Relaxed structures: Pmmn CuTe(001) on Fm-3m Cu(100)

5 cells of CuTe(001) on 10 of Cu(100), with [110] along [011]; the film is strained by +1.6% and −1.4% in the plane and −0.1% along its normal. The learned potential PET-MAD placed the film on the substrate, for up to three pairs of terminations. DFT then relaxed up to 6 Å on each side of the interface, with the rest of the substrate held and the rest of the film rigid, and the same atoms of each slab alone.

The interface (90 Cu and 20 Te atoms), relaxed in r2SCAN+rVV10:
110
Lattice="5.0479 0 0 0 12.6197 0 0 0 38.4" pbc="T T F"
Cu 0 2.523 7.467
Cu 2.524 2.523 7.467
Cu 0 5.047 7.467
Cu 2.524 5.047 7.467
Cu 0 7.571 7.467
Cu 2.524 7.571 7.467
Cu 0 10.095 7.467
Cu 2.524 10.095 7.467
Cu 0 12.618 7.467
Cu 2.524 12.618 7.467
Cu 1.261 1.261 9.185
Cu 3.785 1.261 9.185
Cu 1.261 3.784 9.185
Cu 3.785 3.784 9.185
Cu 1.261 6.308 9.185
Cu 3.785 6.308 9.185
Cu 1.261 8.832 9.185
Cu 3.785 8.832 9.185
Cu 1.261 11.356 9.185
Cu 3.785 11.356 9.185
Cu 0.001 0.001 10.963
Cu 2.525 0.001 10.963
Cu 0.001 2.525 10.963
Cu 2.525 2.525 10.963
Cu 0.001 5.049 10.963
Cu 2.525 5.049 10.963
Cu 0.001 7.573 10.963
Cu 2.525 7.573 10.963
Cu 0.001 10.097 10.963
Cu 2.525 10.097 10.963
Cu 1.262 1.262 12.717
Cu 3.786 1.262 12.717
Cu 1.262 3.786 12.717
Cu 3.786 3.786 12.717
Cu 1.262 6.31 12.717
Cu 3.786 6.31 12.717
Cu 1.262 8.834 12.717
Cu 3.786 8.834 12.717
Cu 1.262 11.358 12.717
Cu 3.786 11.358 12.717
Cu 2.525 2.52 14.479
Cu 5.045 2.526 14.479
Cu 0.019 5.053 14.486
Cu 2.54 5.06 14.481
Cu 0.012 7.58 14.484
Cu 2.538 7.574 14.501
Cu 2.516 10.089 14.485
Cu 5.038 10.094 14.502
Cu 2.505 12.614 14.489
Cu 5.032 12.607 14.481
Cu 1.228 1.253 16.247
Cu 3.767 1.25 16.249
Cu 1.29 3.793 16.244
Cu 3.802 3.795 16.246
Cu 1.295 6.324 16.268
Cu 3.84 6.318 16.275
Cu 1.267 8.834 16.29
Cu 3.791 8.835 16.28
Cu 1.233 11.344 16.271
Cu 3.738 11.35 16.278
Cu 2.459 0.005 18.042
Cu 4.964 0.024 18.003
Cu 0.004 2.53 17.976
Cu 2.505 2.521 17.973
Cu 0.066 5.041 18.037
Cu 2.609 5.024 17.992
Cu 0.066 7.555 18.073
Cu 2.58 7.57 18.053
Cu 2.474 10.108 18.077
Cu 5.006 10.097 18.056
Te 3.809 8.824 20.122
Te 1.652 6.183 20.162
Te 0.937 11.473 20.15
Te 2.897 1.36 20.354
Te 4.769 3.702 20.378
Cu 0.197 7.529 21.921
Cu 2.378 10.128 21.916
Cu 4.458 0.066 21.999
Cu 3.207 4.98 22.011
Cu 1.308 2.533 22.085
Cu 2.716 7.497 22.294
Cu 4.906 10.147 22.274
Cu 1.915 0.064 22.509
Cu 0.712 5.011 22.543
Cu 3.823 2.514 22.706
Te 1.29 8.837 23.947
Te 3.423 11.299 24.03
Te 4.218 6.368 24.053
Te 0.366 1.212 24.204
Te 2.251 3.826 24.218
Te 2.814 1.263 27.333
Te 4.833 3.787 27.333
Te 1.804 6.311 27.333
Te 3.824 8.835 27.333
Te 0.795 11.359 27.333
Cu 4.337 0.008 29.007
Cu 1.308 2.532 29.007
Cu 3.327 5.056 29.007
Cu 0.298 7.58 29.007
Cu 2.318 10.104 29.007
Cu 1.81 0.004 29.485
Cu 3.829 2.528 29.485
Cu 0.8 5.052 29.485
Cu 2.819 7.576 29.485
Cu 4.838 10.1 29.485
Te 0.287 1.261 31.167
Te 2.307 3.785 31.167
Te 4.326 6.309 31.167
Te 1.297 8.832 31.167
Te 3.316 11.357 31.167

The strained slab of Pmmn CuTe(001) alone (20 Cu and 20 Te atoms), relaxed in r2SCAN+rVV10:
40
Lattice="5.0479 0 0 0 12.6197 0 0 0 24" pbc="T T F"
Te 2.821 1.257 6.554
Te 4.838 3.783 6.551
Te 1.808 6.309 6.554
Te 3.826 8.829 6.554
Te 0.802 11.357 6.554
Cu 4.336 0 8.234
Cu 1.309 2.522 8.228
Cu 3.321 5.046 8.229
Cu 0.293 7.567 8.233
Cu 2.317 10.096 8.232
Cu 3.835 2.529 8.714
Cu 0.794 5.038 8.714
Cu 2.818 7.57 8.715
Cu 4.84 10.094 8.713
Cu 1.81 12.616 8.715
Te 0.297 1.261 10.381
Te 2.314 3.782 10.381
Te 4.331 6.306 10.381
Te 1.304 8.831 10.381
Te 3.325 11.354 10.382
Te 2.815 1.26 13.563
Te 4.835 3.783 13.563
Te 1.806 6.307 13.563
Te 3.825 8.831 13.563
Te 0.796 11.355 13.563
Cu 4.338 0.004 15.237
Cu 1.31 2.529 15.237
Cu 3.329 5.052 15.237
Cu 0.3 7.576 15.237
Cu 2.319 10.1 15.237
Cu 1.811 0 15.715
Cu 3.83 2.524 15.715
Cu 0.801 5.048 15.715
Cu 2.821 7.572 15.715
Cu 4.84 10.096 15.715
Te 0.289 1.257 17.397
Te 2.308 3.781 17.397
Te 4.327 6.305 17.397
Te 1.298 8.829 17.397
Te 3.318 11.353 17.397
